Relaxed structures: P-43m Cu3VS4(110) on P3221 SiO2(10-10)

2 cells of Cu3VS4(110) on 3 of SiO2(10-10), with [001] along [0001]; the film is strained by +0.8% and −3.2% in the plane and +1.5% along its normal. The learned potential PET-MAD placed the film on the substrate, for up to three pairs of terminations. DFT then relaxed up to 6 Å on each side of the interface, with the rest of the substrate held and the rest of the film rigid, and the same atoms of each slab alone.

The strained slab of P-43m Cu3VS4(110) alone (36 Cu, 48 S and 12 V atoms), relaxed in r2SCAN+rVV10:
96
Lattice="0 5.3827 0 -14.622 0 0 0 0 36" pbc="T T F"
S -12.159 4.678 6.579
S -4.846 4.679 6.579
Cu -10.342 3.537 6.892
Cu -3.029 3.538 6.893
S -14.065 2.13 8.344
S -6.753 2.131 8.344
Cu -12.287 0.699 8.374
Cu -4.976 0.7 8.374
V -12.313 3.393 8.385
V -5.002 3.394 8.385
S -10.462 2.084 8.507
S -3.15 2.085 8.507
S -12.352 4.683 10.181
S -5.041 4.684 10.181
Cu -14.155 3.305 10.286
Cu -6.844 3.306 10.286
Cu -10.525 3.382 10.372
Cu -3.214 3.382 10.372
S -8.661 4.672 10.455
S -1.35 4.672 10.455
Cu -8.654 0.7 12.246
Cu -1.343 0.7 12.246
S -14.173 2.105 12.24
S -6.862 2.106 12.24
V -8.652 3.393 12.247
V -1.341 3.393 12.247
S -10.45 2.107 12.258
S -3.139 2.107 12.258
S -8.651 4.676 14.041
S -1.34 4.676 14.041
Cu -14.134 3.343 14.161
Cu -10.478 3.346 14.163
Cu -6.823 3.343 14.161
Cu -3.167 3.346 14.163
S -12.307 4.676 14.285
S -4.996 4.676 14.285
Cu -12.316 0.701 16.081
Cu -5.005 0.701 16.081
S -14.1 2.106 16.081
S -10.519 2.105 16.08
S -6.789 2.106 16.081
S -3.208 2.105 16.08
V -12.307 3.397 16.081
V -4.996 3.397 16.081
S -12.307 4.676 17.877
S -4.996 4.676 17.877
Cu -14.133 3.346 17.999
Cu -10.478 3.343 17.997
Cu -6.822 3.346 17.999
Cu -3.167 3.343 17.997
S -8.652 4.676 18.121
S -1.341 4.676 18.121
Cu -8.66 0.701 19.917
Cu -1.349 0.701 19.917
S -14.174 2.105 19.915
S -10.444 2.106 19.917
S -6.863 2.105 19.915
S -3.133 2.106 19.917
V -8.652 3.397 19.917
V -1.341 3.397 19.917
S -8.651 4.676 21.713
S -1.34 4.676 21.713
Cu -14.134 3.343 21.833
Cu -10.478 3.346 21.835
Cu -6.823 3.343 21.833
Cu -3.167 3.346 21.835
S -12.307 4.676 21.957
S -4.996 4.676 21.957
Cu -12.316 0.701 23.753
Cu -5.005 0.701 23.753
S -14.1 2.106 23.753
S -10.519 2.105 23.751
S -6.789 2.106 23.753
S -3.208 2.105 23.751
V -12.307 3.397 23.753
V -4.996 3.397 23.753
S -12.308 4.674 25.544
S -4.997 4.674 25.544
Cu -10.489 3.305 25.69
Cu -3.178 3.305 25.69
Cu -14.158 3.365 25.66
Cu -6.847 3.365 25.66
S -8.686 4.669 25.841
S -1.375 4.669 25.841
S -14.114 2.072 27.532
S -6.803 2.072 27.532
Cu -8.623 0.686 27.648
Cu -1.312 0.686 27.648
S -10.411 2.12 27.632
S -3.1 2.12 27.632
V -8.674 3.378 27.632
V -1.363 3.378 27.632
Cu -13.977 3.618 29.067
Cu -6.666 3.618 29.067
S -8.546 4.658 29.443
S -1.235 4.658 29.443

The interface (36 Cu, 90 O, 48 S, 45 Si and 12 V atoms), relaxed in r2SCAN+rVV10:
231
Lattice="0 5.3827 0 -14.622 0 0 0 0 57.6" pbc="T T F"
O -13.638 3.945 6.685
O -8.764 3.945 6.685
O -3.89 3.945 6.685
O -11.87 0.761 6.924
O -6.996 0.761 6.924
O -2.122 0.761 6.924
Si -13.154 5.165 7.474
Si -8.28 5.165 7.474
Si -3.406 5.165 7.474
Si -10.784 1.584 7.692
Si -5.91 1.584 7.692
Si -1.036 1.584 7.692
O -14.216 1.032 7.781
O -9.342 1.032 7.781
O -4.468 1.032 7.781
O -11.064 2.802 8.637
O -6.19 2.802 8.637
O -1.316 2.802 8.637
O -12.652 4.863 9.039
O -7.778 4.863 9.039
O -2.904 4.863 9.039
Si -11.986 3.586 9.734
Si -7.112 3.586 9.734
Si -2.238 3.586 9.734
O -12.996 2.469 10.309
O -8.122 2.469 10.309
O -3.248 2.469 10.309
O -11.05 4.16 10.92
O -6.176 4.16 10.92
O -1.302 4.16 10.92
O -10.09 1.18 11.443
O -5.216 1.18 11.443
O -0.342 1.18 11.443
Si -13.493 1.802 11.688
Si -8.619 1.802 11.688
Si -3.745 1.802 11.688
Si -11.053 0 11.989
Si -6.179 0 11.989
Si -1.305 0 11.989
O -12.53 0.604 12.215
O -7.656 0.604 12.215
O -2.782 0.604 12.215
O -13.515 2.984 12.784
O -8.641 2.984 12.784
O -3.767 2.984 12.784
O -10.51 4.779 13.381
O -5.636 4.779 13.381
O -0.762 4.779 13.381
Si -14.449 3.588 13.95
Si -9.575 3.588 13.95
Si -4.701 3.588 13.95
O -10.51 2.398 14.518
O -5.636 2.398 14.518
O -0.762 2.398 14.518
O -13.515 4.193 15.116
O -8.641 4.193 15.116
O -3.767 4.193 15.116
O -12.53 1.19 15.684
O -7.656 1.19 15.684
O -2.782 1.19 15.684
Si -11.053 1.794 15.91
Si -6.179 1.794 15.91
Si -1.305 1.794 15.91
Si -13.49 0 16.21
Si -8.616 0 16.21
Si -3.742 0 16.21
O -10.093 0.604 16.436
O -5.219 0.604 16.436
O -0.345 0.604 16.436
O -11.078 2.984 17.005
O -6.204 2.984 17.005
O -1.33 2.984 17.005
O -12.947 4.779 17.602
O -8.073 4.779 17.602
O -3.199 4.779 17.602
Si -12.012 3.588 18.171
Si -7.138 3.588 18.171
Si -2.264 3.588 18.171
O -12.947 2.398 18.739
O -8.073 2.398 18.739
O -3.199 2.398 18.739
O -11.078 4.193 19.337
O -6.204 4.193 19.337
O -1.33 4.193 19.337
O -10.093 1.19 19.905
O -5.219 1.19 19.905
O -0.345 1.19 19.905
Si -13.49 1.794 20.131
Si -8.616 1.794 20.131
Si -3.742 1.794 20.131
Si -11.053 0 20.431
Si -6.179 0 20.431
Si -1.305 0 20.431
O -12.53 0.604 20.657
O -7.656 0.604 20.657
O -2.782 0.604 20.657
O -13.515 2.984 21.226
O -8.641 2.984 21.226
O -3.767 2.984 21.226
O -5.706 4.71 21.823
O -10.507 4.785 21.821
O -0.756 4.781 21.82
Si -14.459 3.578 22.401
Si -9.579 3.595 22.396
Si -4.707 3.567 22.381
O -0.811 2.397 22.926
O -5.499 2.262 22.954
O -10.511 2.409 22.963
O -3.859 4.265 23.546
O -13.564 4.148 23.612
O -8.653 4.251 23.556
O -12.562 1.144 24.026
O -7.718 1.331 23.963
O -2.877 1.251 24.021
Si -11.13 1.81 24.336
Si -1.359 1.799 24.323
Si -6.245 1.856 24.313
Si -8.636 0.123 24.574
Si -3.771 0.073 24.634
Si -13.523 0.004 24.668
O -0.399 0.601 24.826
O -10.105 0.668 24.888
O -5.432 0.471 24.976
O -6.221 3.139 25.267
O -11.247 2.999 25.402
O -1.438 2.97 25.429
O -7.831 5.086 25.92
O -3.199 4.847 25.969
Si -6.341 4.514 26.122
O -12.913 4.89 26.075
Si -2.65 3.383 26.449
O -3.745 2.281 26.614
Si -12.176 3.542 26.637
O -13.201 2.481 27.164
O -5.724 4.489 27.535
S -10.506 4.119 27.971
Cu -4.809 2.954 28.243
S -1.687 4.067 28.264
Cu -13.817 1.865 28.785
S -8.419 1.584 29.681
Cu -10.216 0.148 29.77
Cu -2.646 0.074 29.787
S -4.389 1.543 29.795
V -10.182 2.832 29.791
V -2.531 2.748 29.88
S -11.938 1.58 30.011
S -0.812 1.391 30.146
S -10.013 4.146 31.567
S -2.722 4.08 31.624
Cu -8.214 2.737 31.655
Cu -4.542 2.752 31.723
Cu -11.817 2.843 31.872
Cu -0.903 2.799 31.897
S -13.685 4.125 31.949
S -6.381 4.092 31.865
Cu -13.671 0.149 33.722
Cu -6.394 0.138 33.675
S -4.596 1.549 33.688
S -11.878 1.551 33.735
S -8.18 1.566 33.66
V -13.678 2.831 33.733
V -6.387 2.841 33.676
S -0.852 1.531 33.762
S -13.688 4.126 35.498
S -6.377 4.126 35.498
Cu -11.861 2.796 35.619
Cu -8.205 2.794 35.618
Cu -4.55 2.796 35.619
Cu -0.894 2.794 35.618
S -10.032 4.126 35.742
S -2.72 4.126 35.742
Cu -10.023 0.151 37.537
Cu -2.712 0.151 37.537
S -11.82 1.555 37.536
S -8.239 1.556 37.538
S -4.509 1.555 37.536
S -0.928 1.556 37.538
V -10.032 2.848 37.538
V -2.72 2.848 37.538
S -10.032 4.126 39.333
S -2.721 4.126 39.333
Cu -11.861 2.794 39.453
Cu -8.206 2.796 39.455
Cu -4.55 2.794 39.453
Cu -0.895 2.796 39.455
S -13.687 4.126 39.578
S -6.376 4.126 39.578
Cu -13.679 0.151 41.373
Cu -6.368 0.151 41.373
S -11.895 1.556 41.373
S -8.165 1.555 41.372
S -4.583 1.556 41.373
S -0.854 1.555 41.372
V -13.687 2.848 41.373
V -6.376 2.848 41.373
S -13.688 4.126 43.169
S -6.377 4.126 43.169
Cu -11.861 2.796 43.291
Cu -8.205 2.794 43.289
Cu -4.55 2.796 43.291
Cu -0.894 2.794 43.289
S -10.032 4.126 43.413
S -2.72 4.126 43.413
Cu -10.023 0.151 45.209
Cu -2.712 0.151 45.209
S -11.82 1.555 45.207
S -8.239 1.556 45.209
S -4.509 1.555 45.207
S -0.928 1.556 45.209
V -10.032 2.848 45.209
V -2.72 2.848 45.209
S -10.031 4.124 47
S -2.72 4.124 47
Cu -11.851 2.755 47.147
Cu -8.181 2.816 47.117
Cu -4.539 2.755 47.147
Cu -0.87 2.816 47.117
S -13.653 4.119 47.297
S -6.342 4.119 47.297
S -8.225 1.523 48.989
S -0.914 1.523 48.989
Cu -13.716 0.137 49.104
Cu -6.405 0.137 49.104
S -11.928 1.57 49.088
S -4.617 1.57 49.088
V -13.665 2.829 49.088
V -6.354 2.829 49.088
Cu -8.362 3.069 50.524
Cu -1.051 3.069 50.524
S -13.793 4.108 50.899
S -6.482 4.108 50.899
